Relaxed surfaces of Co2FeSi (Fm-3m)

Miller indices refer to the conventional cell with roughly a = 5.6 Å. A slab's termination, or an adsorbate's site, needn't be the most stable one. Unless it was free, the lattice is the bulk crystal's, which may come from another functional.

A (110) slab (10 Co, 5 Fe and 5 Si atoms, net moment 28.5 μB), relaxed in r2SCAN:
20
Lattice="3.9601 0 0 0 5.6004 0 0 0 22.0601" pbc="T T F"
Fe 0 0 7.06
Si 0 2.8 7.069
Co 1.98 1.439 7.16
Co 1.98 4.161 7.16
Si 1.98 0 9.019
Co 0 1.392 9.07
Fe 1.98 2.8 9.073
Co 0 4.208 9.07
Fe 0 0 11.03
Co 1.98 1.381 11.03
Si 0 2.8 11.03
Co 1.98 4.22 11.03
Si 1.98 0 13.041
Co 0 1.392 12.99
Fe 1.98 2.8 12.987
Co 0 4.208 12.99
Co 1.98 1.439 14.9
Co 1.98 4.161 14.9
Fe 0 0 15.001
Si 0 2.8 14.991

A (110) slab with H added as an adsorbate (20 Co, 10 Fe, 1 H and 10 Si atoms, net moment 56.4 μB), relaxed in r2SCAN with the first 24 atoms held:
41
Lattice="3.9601 5.6004 0 -3.9601 5.6004 0 0 0 22.0601" pbc="T T F"
Fe 0 0 5.81
Si 0 2.8 5.819
Fe 0 5.6 5.81
Si 0 8.401 5.819
Co -1.98 4.161 5.91
Co 1.98 4.161 5.91
Co -1.98 7.039 5.91
Co 1.98 7.039 5.91
Co 0 1.392 7.82
Fe -1.98 2.8 7.823
Fe 1.98 2.8 7.823
Co 0 4.208 7.82
Si -1.98 5.6 7.769
Si 1.98 5.6 7.769
Co 0 6.993 7.82
Co 0 9.808 7.82
Fe 0 0 9.78
Si 0 2.8 9.78
Co -1.98 4.22 9.78
Co 1.98 4.22 9.78
Fe 0 5.6 9.78
Co -1.98 6.981 9.78
Co 1.98 6.981 9.78
Si 0 8.401 9.78
Co -0.002 1.389 11.743
Fe -1.98 2.804 11.737
Co 0.002 4.212 11.743
Co 0.002 6.989 11.743
Fe -1.98 8.396 11.737
Co -0.002 9.812 11.743
Si -1.98 5.6 11.755
Si 1.98 5.6 11.794
Co -1.98 4.182 13.643
Co 1.98 4.152 13.645
Co -1.98 7.019 13.644
Co 1.98 7.049 13.645
Si 0 2.8 13.739
Si 0 8.401 13.739
Fe -3.959 5.6 13.782
Fe -0.001 5.6 13.782
H -1.98 5.6 14.629

A (110) slab with N added as an adsorbate (20 Co, 10 Fe, 1 N and 10 Si atoms, net moment 55.8 μB), relaxed in r2SCAN with the first 24 atoms held:
41
Lattice="3.9601 5.6004 0 -3.9601 5.6004 0 0 0 22.0601" pbc="T T F"
Fe 0 0 5.81
Si 0 2.8 5.819
Fe 0 5.6 5.81
Si 0 8.401 5.819
Co -1.98 4.161 5.91
Co 1.98 4.161 5.91
Co -1.98 7.039 5.91
Co 1.98 7.039 5.91
Co 0 1.392 7.82
Fe -1.98 2.8 7.823
Fe 1.98 2.8 7.823
Co 0 4.208 7.82
Si -1.98 5.6 7.769
Si 1.98 5.6 7.769
Co 0 6.993 7.82
Co 0 9.808 7.82
Fe 0 0 9.78
Si 0 2.8 9.78
Co -1.98 4.22 9.78
Co 1.98 4.22 9.78
Fe 0 5.6 9.78
Co -1.98 6.981 9.78
Co 1.98 6.981 9.78
Si 0 8.401 9.78
Fe 1.98 2.841 11.726
Si -1.98 5.6 11.737
Fe 1.98 8.36 11.726
Co 0.025 1.382 11.755
Co -0.025 4.219 11.755
Si 1.98 5.6 11.787
Co -0.025 6.982 11.755
Co 0.025 9.819 11.755
Co 1.98 4.229 13.64
Co 1.98 6.972 13.64
Si 0 2.8 13.708
Co -1.98 4.045 13.675
Co -1.98 7.156 13.675
Si 0 8.401 13.708
Fe -3.904 5.6 13.879
Fe -0.057 5.6 13.879
N -1.98 5.601 14.57

A (110) slab (20 Co, 10 Fe and 10 Si atoms, net moment 56.6 μB), relaxed in r2SCAN with the first 24 atoms held:
40
Lattice="3.9601 5.6004 0 -3.9601 5.6004 0 0 0 22.0601" pbc="T T F"
Fe 0 0 5.81
Si 0 2.8 5.819
Fe 0 5.6 5.81
Si 0 8.401 5.819
Co -1.98 4.161 5.91
Co 1.98 4.161 5.91
Co -1.98 7.039 5.91
Co 1.98 7.039 5.91
Co 0 1.392 7.82
Fe -1.98 2.8 7.823
Fe 1.98 2.8 7.823
Co 0 4.208 7.82
Si -1.98 5.6 7.769
Si 1.98 5.6 7.769
Co 0 6.993 7.82
Co 0 9.808 7.82
Fe 0 0 9.78
Si 0 2.8 9.78
Co -1.98 4.22 9.78
Co 1.98 4.22 9.78
Fe 0 5.6 9.78
Co -1.98 6.981 9.78
Co 1.98 6.981 9.78
Si 0 8.401 9.78
Co 0.001 1.391 11.737
Fe -1.98 2.799 11.738
Fe 1.98 2.801 11.738
Co -0.001 4.209 11.737
Co -0.001 6.992 11.737
Co 0.001 9.809 11.737
Si -1.98 5.6 11.798
Si 1.98 5.6 11.793
Co -1.98 4.156 13.649
Co 1.98 4.162 13.648
Co -1.98 7.044 13.649
Co 1.98 7.038 13.648
Si 0 2.8 13.739
Si 0 8.401 13.739
Fe 0.001 0 13.751
Fe -0.001 5.6 13.751
